Relaxed structures: P21212 Pd7Se4(010) on Fm-3m TiC(100)

3 cells of Pd7Se4(010) on 12 of TiC(100), with [101] along [010]; the film is strained by +4.3% and −3.4% in the plane and +0.4% along its normal. The learned potential PET-MAD placed the film on the substrate, for up to three pairs of terminations. DFT then relaxed up to 6 Å on each side of the interface, with the rest of the substrate held and the rest of the film rigid, and the same atoms of each slab alone.

The interface (72 C, 63 Pd, 36 Se and 72 Ti atoms), relaxed in r2SCAN+rVV10:
243
Lattice="-6.1178 6.1178 0 -9.1767 -9.1767 0 0 0 40.32" pbc="T T F"
C -9.178 -6.118 6.657
C -6.119 -6.118 6.657
C -12.236 -3.059 6.657
C -9.178 -3.059 6.657
C -6.119 -3.059 6.657
C -3.06 -3.059 6.657
C -9.178 0 6.657
C -6.119 0 6.657
C -3.06 0 6.657
C -0.001 0 6.657
C -6.119 3.059 6.657
C -3.06 3.059 6.657
Ti -7.649 -7.647 6.758
Ti -10.708 -4.588 6.758
Ti -7.649 -4.588 6.758
Ti -4.59 -4.588 6.758
Ti -10.708 -1.529 6.758
Ti -7.649 -1.529 6.758
Ti -4.59 -1.529 6.758
Ti -1.531 -1.529 6.758
Ti -7.649 1.53 6.758
Ti -4.59 1.53 6.758
Ti -1.531 1.53 6.758
Ti -4.59 4.589 6.758
C -7.649 -7.648 8.83
Ti -9.178 -6.116 8.847
Ti -6.119 -6.116 8.847
C -10.708 -4.589 8.83
C -7.649 -4.589 8.83
C -4.59 -4.589 8.83
Ti -12.237 -3.057 8.847
Ti -9.178 -3.057 8.847
Ti -6.119 -3.057 8.847
Ti -3.06 -3.057 8.847
C -10.708 -1.53 8.83
C -7.649 -1.53 8.83
C -4.59 -1.53 8.83
C -1.531 -1.53 8.83
Ti -9.178 0.002 8.847
Ti -6.119 0.002 8.847
Ti -3.06 0.002 8.847
Ti -0.001 0.002 8.847
C -7.649 1.529 8.83
C -4.59 1.529 8.83
C -1.531 1.529 8.83
Ti -6.119 3.061 8.847
Ti -3.06 3.061 8.847
C -4.59 4.588 8.83
Ti -7.648 -7.645 10.991
C -9.177 -6.119 10.983
C -6.118 -6.119 10.983
Ti -10.707 -4.586 10.991
Ti -7.648 -4.586 10.991
Ti -4.589 -4.586 10.991
C -12.236 -3.06 10.983
C -9.177 -3.06 10.983
C -6.118 -3.06 10.983
C -3.059 -3.06 10.983
Ti -10.707 -1.527 10.991
Ti -7.648 -1.527 10.991
Ti -4.589 -1.527 10.991
Ti -1.53 -1.527 10.991
C -9.177 -0.001 10.983
C -6.118 -0.001 10.983
C -3.059 -0.001 10.983
C 0 -0.001 10.983
Ti -7.648 1.532 10.991
Ti -4.589 1.532 10.991
Ti -1.53 1.532 10.991
C -6.118 3.058 10.983
C -3.059 3.058 10.983
Ti -4.589 4.591 10.991
Ti -9.171 -6.123 13.144
C -10.711 -4.59 13.149
C -7.644 -4.594 13.148
Ti -9.179 -3.058 13.139
Ti -6.115 -3.056 13.15
C -4.593 -1.527 13.149
Ti -9.181 0.005 13.145
Ti -3.064 0.001 13.146
C -1.529 1.53 13.145
Ti -6.114 3.058 13.146
C -13.761 -4.587 13.154
C -4.589 -4.585 13.158
Ti -15.286 -3.061 13.15
Ti -12.236 -3.062 13.15
Ti -3.064 -3.057 13.151
C -13.758 -1.532 13.156
C -10.704 -1.527 13.164
C -7.65 -1.527 13.156
C -1.529 -1.53 13.15
Ti -12.232 -0.003 13.152
Ti -6.117 0.001 13.15
C -7.65 1.531 13.15
C -4.591 1.53 13.162
Ti -3.061 3.061 13.15
Ti -10.699 -7.649 15.27
C -9.171 -6.13 15.305
Ti -10.709 -4.605 15.277
Ti -7.637 -4.604 15.269
Ti -4.597 -4.579 15.307
C -15.284 -3.061 15.303
C -12.222 -3.058 15.34
C -9.179 -3.068 15.271
C -6.132 -3.052 15.309
C -3.064 -3.053 15.313
Ti -13.745 -1.538 15.307
Ti -10.702 -1.527 15.297
Ti -7.658 -1.519 15.284
Ti -4.598 -1.52 15.308
Ti -1.529 -1.529 15.269
C -12.222 -0.005 15.338
C -9.183 0.009 15.326
C -6.132 0.007 15.324
C -3.059 0.004 15.301
Ti -7.644 1.531 15.281
Ti -4.588 1.533 15.304
C -6.117 3.055 15.311
C -3.055 3.051 15.321
Ti -4.585 4.582 15.313
Ti -9.177 -3.142 17.308
Ti -12.202 -6.145 17.436
Ti -9.158 -6.143 17.383
C -13.753 -4.597 17.432
C -10.69 -4.613 17.447
C -7.656 -4.612 17.436
Ti -12.2 -3.069 17.435
Ti -6.184 -3.039 17.397
C -4.613 -1.509 17.421
C -1.522 -1.518 17.438
Ti -9.185 0.04 17.409
Ti -3.011 0.012 17.374
Ti -0.024 0.001 17.39
C -1.511 1.502 17.433
Ti -9.154 3.077 17.397
Ti -6.156 3.062 17.403
C -7.641 -7.637 17.477
Ti -6.121 -6.099 17.461
C -4.591 -4.561 17.484
C -7.681 -1.53 17.499
Ti -6.135 0.027 17.457
C -4.581 1.535 17.502
C -7.664 1.566 17.451
C -10.658 -1.528 17.573
Pd -8.887 -1.834 19.338
Pd -4.247 -1.399 19.393
Pd -5.036 4.519 19.408
Pd -10.537 -4.669 19.51
Pd -4.971 -4.107 19.499
Pd -13.603 -1.719 19.509
Pd -4.336 1.633 19.582
Se -6.667 0.529 20.105
Se -11.15 -6.931 20.473
Se -7.022 -2.893 20.53
Pd -6.985 2.847 20.505
Se -2.159 -1.279 20.722
Se -11.818 -0.047 20.677
Pd -9.143 0.543 20.651
Se -12.342 -3.495 20.751
Pd -0.389 0.33 21.195
Pd -10.497 -2.013 21.468
Pd -5.656 -1.106 21.616
Pd -8.793 -4.055 21.775
Pd -3.661 -2.999 21.786
Pd -4.816 4.336 22.033
Se -8.122 -7.759 22.827
Se -4.118 0.383 22.831
Pd -2.824 2.503 22.774
Pd -6.832 -5.687 22.852
Se -9.026 -0.687 22.889
Pd -7.789 1.457 22.937
Se -10.51 -4.777 23.328
Pd -2.247 -1.085 23.286
Se -5.363 -3.788 23.356
Pd -12.347 -3.118 23.365
Pd -7.298 -2.306 23.382
Se -6.502 3.427 23.437
Pd -9.993 -7.938 24.313
Pd -10.965 -0.794 24.346
Pd -5.889 0.169 24.394
Pd -8.696 -5.436 24.853
Pd -9.716 1.702 24.853
Pd -4.618 2.721 24.853
Se -13.237 -4.053 25.638
Se -8.139 -3.033 25.638
Se -3.04 -2.013 25.638
Pd -10.7 -3.506 25.678
Pd -5.601 -2.487 25.678
Pd -6.621 4.651 25.678
Se -6.731 -6.462 25.803
Se -7.751 0.675 25.803
Se -2.653 1.695 25.803
Pd -8.339 -8.161 26.583
Pd -9.359 -1.024 26.583
Pd -4.26 -0.004 26.583
Pd -10.223 -6.168 27.072
Pd -11.242 0.969 27.072
Pd -6.144 1.989 27.072
Pd -12.264 -4.44 27.991
Pd -7.166 -3.42 27.991
Se -10.928 -2.344 27.956
Se -5.83 -1.324 27.956
Se -0.732 -0.304 27.956
Pd -8.186 3.717 27.991
Pd -12.787 -0.874 28.5
Pd -7.688 0.146 28.5
Pd -2.59 1.166 28.5
Se -8.528 -5.381 28.577
Se -9.547 1.756 28.577
Se -4.449 2.776 28.577
Pd -14.193 -3.188 29.508
Pd -9.095 -2.169 29.508
Pd -3.997 -1.149 29.508
Pd -10.391 -4.696 29.995
Pd -5.293 -3.677 29.995
Pd -6.313 3.461 29.995
Se -10.913 -7.105 30.769
Pd -8.362 -6.64 30.822
Se -11.933 0.032 30.769
Pd -9.382 0.498 30.822
Se -6.834 1.052 30.769
Pd -4.284 1.517 30.822
Se -12.355 -3.664 30.978
Se -7.256 -2.645 30.978
Se -2.158 -1.625 30.978
Pd -10.692 -1.931 31.738
Pd -5.593 -0.912 31.738
Pd -0.495 0.108 31.738
Pd -8.915 -4.022 32.201
Pd -3.817 -3.002 32.201
Pd -4.837 4.135 32.201
Pd -6.792 -5.69 32.991
Pd -7.811 1.448 32.991
Pd -2.713 2.467 32.991
Se -8.161 -7.732 33.165
Se -9.181 -0.594 33.165
Se -4.082 0.426 33.165
Pd -12.425 -3.162 33.434
Pd -7.327 -2.143 33.434
Pd -2.229 -1.123 33.434
Se -10.627 -4.777 33.729
Se -5.528 -3.758 33.729
Se -6.548 3.38 33.729

The strained slab of P21212 Pd7Se4(010) alone (63 Pd and 36 Se atoms), relaxed in r2SCAN+rVV10:
99
Lattice="-6.1178 6.1178 0 -9.1767 -9.1767 0 0 0 28" pbc="T T F"
Se -12.522 -4.254 6.564
Se -5.955 0.47 6.917
Pd -10.471 -2.917 7.081
Pd -5.568 4.162 7.297
Se -8.057 -2.746 7.369
Se -1.979 -1.757 7.944
Pd -7.289 2.082 8.084
Se -5.932 -5.887 8.218
Se -2.063 1.813 8.232
Pd -4.567 -1.02 8.268
Pd -13.174 -2.751 8.351
Pd -4.546 1.816 8.415
Pd -9.712 0.706 8.493
Pd -11.48 -4.988 8.638
Pd -6.095 -3.428 8.63
Pd -7.332 -0.718 8.575
Pd -0.63 -0.021 9.116
Pd -8.976 -3.777 9.388
Pd -10.935 -1.687 9.358
Pd -3.422 -2.946 9.632
Pd -4.753 4.203 9.857
Se -8.13 -7.791 10.4
Se -4.159 0.176 10.433
Pd -6.867 -5.621 10.525
Se -9.084 -0.653 10.524
Pd -2.761 2.212 10.595
Pd -7.761 1.37 10.676
Pd -7.333 -2.235 11.012
Se -10.51 -4.744 11.053
Se -5.338 -3.654 11.065
Pd -12.398 -3.121 11.129
Pd -2.167 -1.048 11.1
Se -6.494 3.387 11.21
Pd -9.892 -7.975 12.079
Pd -10.968 -0.776 12.059
Pd -5.879 0.073 12.076
Pd -8.664 -5.44 12.56
Pd -9.683 1.697 12.56
Pd -4.585 2.717 12.56
Se -13.204 -4.057 13.344
Se -8.106 -3.037 13.344
Se -3.008 -2.018 13.344
Pd -10.667 -3.511 13.384
Pd -5.569 -2.491 13.384
Pd -6.588 4.646 13.384
Se -6.698 -6.466 13.51
Se -7.718 0.671 13.51
Se -2.62 1.69 13.51
Pd -8.306 -8.165 14.29
Pd -9.326 -1.028 14.29
Pd -4.228 -0.008 14.29
Pd -10.19 -6.173 14.779
Pd -11.21 0.965 14.779
Pd -6.112 1.984 14.779
Pd -12.232 -4.444 15.697
Pd -7.133 -3.425 15.697
Se -10.895 -2.348 15.663
Se -5.797 -1.329 15.663
Se -0.699 -0.309 15.663
Pd -8.153 3.713 15.697
Pd -12.754 -0.878 16.207
Pd -7.656 0.142 16.207
Pd -2.558 1.161 16.207
Se -8.495 -5.386 16.283
Se -9.515 1.752 16.283
Se -4.417 2.771 16.283
Pd -14.16 -3.193 17.215
Pd -9.062 -2.173 17.215
Pd -3.964 -1.153 17.215
Pd -10.358 -4.701 17.702
Pd -5.26 -3.681 17.702
Pd -6.28 3.456 17.702
Se -10.88 -7.11 18.476
Pd -8.329 -6.644 18.528
Se -11.9 0.028 18.476
Pd -9.349 0.493 18.528
Se -6.802 1.047 18.476
Pd -4.251 1.513 18.528
Se -12.322 -3.669 18.685
Se -7.224 -2.649 18.685
Se -2.126 -1.629 18.685
Pd -10.659 -1.936 19.445
Pd -5.561 -0.916 19.445
Pd -0.463 0.104 19.445
Pd -8.883 -4.027 19.907
Pd -3.784 -3.007 19.907
Pd -4.804 4.131 19.907
Pd -6.759 -5.694 20.697
Pd -7.779 1.443 20.697
Pd -2.681 2.463 20.697
Se -8.128 -7.736 20.871
Se -9.148 -0.598 20.871
Se -4.05 0.421 20.871
Pd -12.392 -3.167 21.14
Pd -7.294 -2.147 21.14
Pd -2.196 -1.127 21.14
Se -10.594 -4.782 21.436
Se -5.496 -3.762 21.436
Se -6.515 3.375 21.436

The interface (72 C, 63 Pd, 36 Se and 72 Ti atoms), relaxed in r2SCAN+rVV10:
243
Lattice="-6.1178 6.1178 0 -9.1767 -9.1767 0 0 0 40.32" pbc="T T F"
C -9.178 -6.118 6.639
C -6.119 -6.118 6.639
C -12.236 -3.059 6.639
C -9.178 -3.059 6.639
C -6.119 -3.059 6.639
C -3.06 -3.059 6.639
C -9.178 0 6.639
C -6.119 0 6.639
C -3.06 0 6.639
C -0.001 0 6.639
C -6.119 3.059 6.639
C -3.06 3.059 6.639
Ti -7.649 -7.647 6.74
Ti -10.708 -4.588 6.74
Ti -7.649 -4.588 6.74
Ti -4.59 -4.588 6.74
Ti -10.708 -1.529 6.74
Ti -7.649 -1.529 6.74
Ti -4.59 -1.529 6.74
Ti -1.531 -1.529 6.74
Ti -7.649 1.53 6.74
Ti -4.59 1.53 6.74
Ti -1.531 1.53 6.74
Ti -4.59 4.589 6.74
C -7.649 -7.648 8.813
Ti -9.178 -6.116 8.829
Ti -6.119 -6.116 8.829
C -10.708 -4.589 8.813
C -7.649 -4.589 8.813
C -4.59 -4.589 8.813
Ti -12.237 -3.057 8.829
Ti -9.178 -3.057 8.829
Ti -6.119 -3.057 8.829
Ti -3.06 -3.057 8.829
C -10.708 -1.53 8.813
C -7.649 -1.53 8.813
C -4.59 -1.53 8.813
C -1.531 -1.53 8.813
Ti -9.178 0.002 8.829
Ti -6.119 0.002 8.829
Ti -3.06 0.002 8.829
Ti -0.001 0.002 8.829
C -7.649 1.529 8.813
C -4.59 1.529 8.813
C -1.531 1.529 8.813
Ti -6.119 3.061 8.829
Ti -3.06 3.061 8.829
C -4.59 4.588 8.813
Ti -7.648 -7.645 10.974
C -9.177 -6.119 10.966
C -6.118 -6.119 10.966
Ti -10.707 -4.586 10.974
Ti -7.648 -4.586 10.974
Ti -4.589 -4.586 10.974
C -12.236 -3.06 10.966
C -9.177 -3.06 10.966
C -6.118 -3.06 10.966
C -3.059 -3.06 10.966
Ti -10.707 -1.527 10.974
Ti -7.648 -1.527 10.974
Ti -4.589 -1.527 10.974
Ti -1.53 -1.527 10.974
C -9.177 -0.001 10.966
C -6.118 -0.001 10.966
C -3.059 -0.001 10.966
C 0 -0.001 10.966
Ti -7.648 1.532 10.974
Ti -4.589 1.532 10.974
Ti -1.53 1.532 10.974
C -6.118 3.058 10.966
C -3.059 3.058 10.966
Ti -4.589 4.591 10.974
C -10.704 -7.643 13.148
C -7.652 -7.644 13.124
Ti -12.233 -6.113 13.131
Ti -9.183 -6.112 13.129
Ti -6.121 -6.115 13.12
C -13.766 -4.583 13.125
C -10.702 -4.585 13.134
C -4.592 -4.588 13.123
Ti -12.236 -3.058 13.127
Ti -9.177 -3.059 13.136
Ti -6.127 -3.054 13.126
Ti -3.06 -3.056 13.132
C -7.653 -1.532 13.14
C -4.592 -1.529 13.131
C -1.533 -1.527 13.132
Ti -9.175 -0.001 13.133
Ti -6.124 -0.001 13.136
Ti -3.057 -0.002 13.12
Ti -0.004 0.005 13.133
C -7.651 1.528 13.136
C -4.59 1.531 13.122
Ti -6.123 3.061 13.126
C -7.656 -4.584 13.16
C -10.706 -1.528 13.151
Ti -7.664 -7.642 15.263
C -12.23 -6.119 15.27
C -9.179 -6.112 15.335
C -6.13 -6.112 15.271
Ti -10.705 -4.582 15.306
Ti -7.654 -4.591 15.266
Ti -4.587 -4.581 15.255
C -9.182 -3.051 15.349
C -6.131 -3.061 15.32
C -3.062 -3.057 15.275
C -12.238 -3.049 15.291
Ti -10.713 -1.53 15.258
Ti -7.657 -1.526 15.316
Ti -4.592 -1.527 15.258
Ti -1.528 -1.526 15.287
C -9.186 -0.003 15.313
C -6.124 0.001 15.282
C -3.057 0.008 15.302
C -0.012 0.004 15.288
Ti -7.65 1.531 15.286
Ti -4.586 1.531 15.253
Ti -1.531 1.527 15.282
C -6.121 3.061 15.286
Ti -4.597 4.595 15.255
Ti -12.223 0.002 17.319
Ti -9.174 -6.148 17.439
C -10.715 -4.585 17.422
C -4.602 -4.594 17.382
Ti -15.278 -3.064 17.429
Ti -3.092 -3.051 17.393
Ti -12.298 -3.039 17.363
Ti -6.074 -3.047 17.389
C -13.78 -1.549 17.394
C -4.587 -1.519 17.395
C -1.538 -1.539 17.427
Ti -9.222 0.031 17.406
Ti -6.088 0 17.405
Ti -3.092 0 17.372
C -7.655 1.534 17.427
C -4.583 1.542 17.366
Ti -6.082 3.058 17.366
Ti -3.096 3.071 17.386
C -4.6 4.589 17.377
Ti -9.203 -3.02 17.468
C -7.641 -1.527 17.472
C -1.519 1.515 17.547
C -7.657 -4.58 17.628
C -10.758 -1.479 17.555
Pd -10.954 -4.417 19.45
Se -7.293 -5.296 19.517
Pd -7.698 1.562 19.501
Pd -7.608 4.424 19.481
Pd -7.567 -1.293 19.577
Pd -11.564 -1.15 19.688
Pd -1.526 1.229 19.749
Se -3.333 2.878 19.938
Se -3.678 -3.184 19.976
Se -5.553 0.244 19.98
Se -14.829 -3.342 20.108
Se -9.623 -2.533 20.265
Pd -9.185 -5.866 20.955
Pd -10.009 0.792 21.049
Pd -5.471 2.624 20.952
Pd -12.925 -4.181 21.421
Pd -7.693 -3.464 21.43
Pd -3.117 -1.515 21.642
Se -12.442 -1.783 22.162
Pd -8.862 -8.346 22.321
Se -7.425 -1.042 22.271
Se -2.164 0.562 22.347
Pd -5.166 0.159 22.355
Se -7.257 3.231 22.396
Se -10.95 -5.168 22.502
Se -5.708 -4.363 22.464
Pd -9.887 -1.421 22.511
Pd -7.499 -5.896 23.247
Pd -3.539 2.418 23.247
Pd -8.534 1.31 23.267
Pd -9.37 -3.878 23.749
Pd -5.419 4.328 23.686
Pd -4.297 -2.859 23.756
Se -9.088 -7.162 24.637
Se -10.108 -0.025 24.637
Se -5.01 0.995 24.637
Pd -11.444 -2.121 24.671
Pd -6.346 -1.101 24.671
Pd -1.248 -0.081 24.671
Pd -10.947 -5.692 25.181
Pd -5.849 -4.672 25.181
Pd -6.869 2.465 25.181
Se -12.806 -4.082 25.258
Se -7.708 -3.062 25.258
Se -2.61 -2.043 25.258
Pd -7.274 -7.049 26.195
Pd -8.293 0.088 26.195
Pd -3.195 1.108 26.195
Pd -14.669 -3.442 26.698
Pd -9.571 -2.423 26.698
Pd -4.473 -1.403 26.698
Pd -12.671 -5.375 27.525
Se -10.129 -4.829 27.488
Pd -7.572 -4.356 27.525
Se -5.03 -3.81 27.488
Pd -8.592 2.782 27.525
Se -6.05 3.328 27.488
Se -11.54 -1.403 27.651
Se -6.441 -0.383 27.651
Se -1.343 0.637 27.651
Pd -8.913 -6.842 28.431
Pd -9.933 0.295 28.431
Pd -4.834 1.315 28.431
Pd -13.15 -2.752 28.881
Pd -8.051 -1.732 28.881
Pd -2.953 -0.713 28.881
Pd -11.098 -4.463 29.741
Pd -6 -3.443 29.741
Pd -7.019 3.694 29.741
Se -7.397 -5.517 29.838
Se -8.417 1.621 29.838
Se -3.319 2.64 29.838
Pd -11.628 -0.912 30.331
Pd -6.53 0.107 30.331
Pd -1.432 1.127 30.331
Se -9.71 -2.548 30.402
Se -4.612 -1.529 30.402
Se -5.631 5.609 30.402
Pd -9.297 -5.611 31.388
Pd -10.316 1.527 31.388
Pd -5.218 2.546 31.388
Pd -12.758 -4.022 31.784
Pd -7.66 -3.002 31.784
Pd -2.562 -1.982 31.784
Pd -8.698 -8.239 32.499
Pd -9.717 -1.101 32.499
Pd -4.619 -0.082 32.499
Se -12.331 -1.593 32.658
Se -7.233 -0.573 32.658
Se -2.134 0.446 32.658
Se -10.997 -5.131 33.061
Se -5.899 -4.112 33.061
Se -6.919 3.026 33.061
Pd -7.567 -5.833 33.38
Pd -8.587 1.304 33.38
Pd -3.489 2.324 33.38
Pd -9.255 -3.7 33.743
Pd -4.156 -2.68 33.743
Pd -5.176 4.457 33.743

The strained slab of P21212 Pd7Se4(010) alone (63 Pd and 36 Se atoms), relaxed in r2SCAN+rVV10:
99
Lattice="-6.1178 6.1178 0 -9.1767 -9.1767 0 0 0 28" pbc="T T F"
Se -7.293 -5.397 6.863
Se -8.312 1.741 6.862
Se -3.214 2.76 6.863
Pd -11.098 -4.366 7.173
Pd -5.999 -3.347 7.173
Pd -7.019 3.791 7.172
Se -14.883 -3.353 7.447
Se -9.785 -2.333 7.447
Se -4.687 -1.313 7.447
Pd -11.626 -0.717 7.618
Pd -6.528 0.304 7.618
Pd -1.43 1.322 7.618
Pd -9.107 -5.571 8.466
Pd -10.126 1.568 8.466
Pd -5.029 2.587 8.466
Pd -13.064 -4.098 8.923
Pd -7.966 -3.079 8.923
Pd -2.868 -2.058 8.923
Se -12.473 -1.727 9.725
Se -7.374 -0.707 9.725
Se -2.276 0.312 9.725
Pd -8.892 -8.335 9.8
Pd -9.911 -1.198 9.801
Pd -4.814 -0.178 9.8
Se -11.046 -5.117 9.878
Se -5.947 -4.097 9.878
Se -6.967 3.04 9.878
Pd -7.539 -5.811 10.678
Pd -8.559 1.326 10.678
Pd -3.461 2.346 10.678
Pd -9.444 -3.807 11.148
Pd -4.346 -2.787 11.148
Pd -5.366 4.35 11.148
Se -9.117 -7.102 12.031
Se -10.137 0.035 12.031
Se -5.039 1.055 12.031
Pd -11.473 -2.061 12.065
Pd -6.375 -1.041 12.065
Pd -1.277 -0.022 12.065
Pd -10.976 -5.632 12.574
Pd -5.878 -4.613 12.574
Pd -6.898 2.525 12.574
Se -12.835 -4.022 12.651
Se -7.737 -3.003 12.651
Se -2.639 -1.983 12.651
Pd -7.303 -6.989 13.588
Pd -8.323 0.148 13.588
Pd -3.224 1.168 13.588
Pd -14.698 -3.383 14.091
Pd -9.6 -2.363 14.091
Pd -4.502 -1.343 14.091
Pd -12.7 -5.316 14.919
Se -10.158 -4.769 14.881
Pd -7.601 -4.296 14.919
Se -5.059 -3.75 14.881
Pd -8.621 2.841 14.919
Se -6.079 3.388 14.881
Se -11.569 -1.343 15.044
Se -6.47 -0.323 15.044
Se -1.372 0.696 15.044
Pd -8.942 -6.783 15.824
Pd -9.962 0.355 15.824
Pd -4.864 1.375 15.824
Pd -13.179 -2.692 16.275
Pd -8.08 -1.673 16.275
Pd -2.982 -0.653 16.275
Pd -11.127 -4.403 17.134
Pd -6.029 -3.384 17.134
Pd -7.049 3.754 17.134
Se -7.427 -5.457 17.231
Se -8.446 1.68 17.231
Se -3.348 2.7 17.231
Pd -11.657 -0.852 17.725
Pd -6.559 0.167 17.725
Pd -1.461 1.187 17.725
Se -14.837 -3.508 17.795
Se -9.739 -2.489 17.795
Se -4.641 -1.469 17.795
Pd -9.326 -5.551 18.782
Pd -10.345 1.586 18.782
Pd -5.247 2.606 18.782
Pd -12.787 -3.962 19.177
Pd -7.689 -2.942 19.177
Pd -2.591 -1.923 19.177
Pd -8.727 -8.179 19.892
Pd -9.747 -1.041 19.892
Pd -4.649 -0.022 19.892
Se -12.36 -1.533 20.051
Se -7.262 -0.513 20.051
Se -2.163 0.506 20.051
Se -11.026 -5.071 20.455
Se -5.928 -4.052 20.455
Se -6.948 3.086 20.455
Pd -7.596 -5.774 20.773
Pd -8.616 1.364 20.773
Pd -3.518 2.384 20.773
Pd -9.284 -3.64 21.136
Pd -4.186 -2.62 21.136
Pd -5.205 4.517 21.136
